Relaxed crystal structures

Li4Mg4Pt3AuIn4 (P-43m), relaxed in PBEsol:
{"group": "P-43m", "cell": {"a": 6.454}, "sites": [["Au", "1a", 0, 0, 0], ["Pt", "3c", 0, 0.5, 0.5], ["Li", "1b", 0.5, 0.5, 0.5], ["Li", "3d", 0.5, 0, 0], ["In", "4e", 0.2541, 0.2541, 0.2541], ["Mg", "4e", 0.7462, 0.7462, 0.7462]]}

Li4Mg4Pt2Au2In3Al (Cmm2), relaxed in r2SCAN:
{"group": "Cmm2", "cell": {"a": 9.094, "b": 9.116, "c": 6.494}, "sites": [["Al", "2a", 0, 0, 0], ["In", "2b", 0, 0.5, -0.0116], ["In", "4c", 0.25, 0.25, 0.4742], ["Mg", "2a", 0, 0, 0.4733], ["Mg", "2b", 0, 0.5, 0.4769], ["Mg", "4c", 0.25, 0.25, -0.0108], ["Pt", "4d", 0.2372, 0, 0.2184], ["Au", "4e", 0, 0.2353, 0.7456], ["Li", "4d", 0.2401, 0, 0.7414], ["Li", "4e", 0, 0.2448, 0.2257]]}
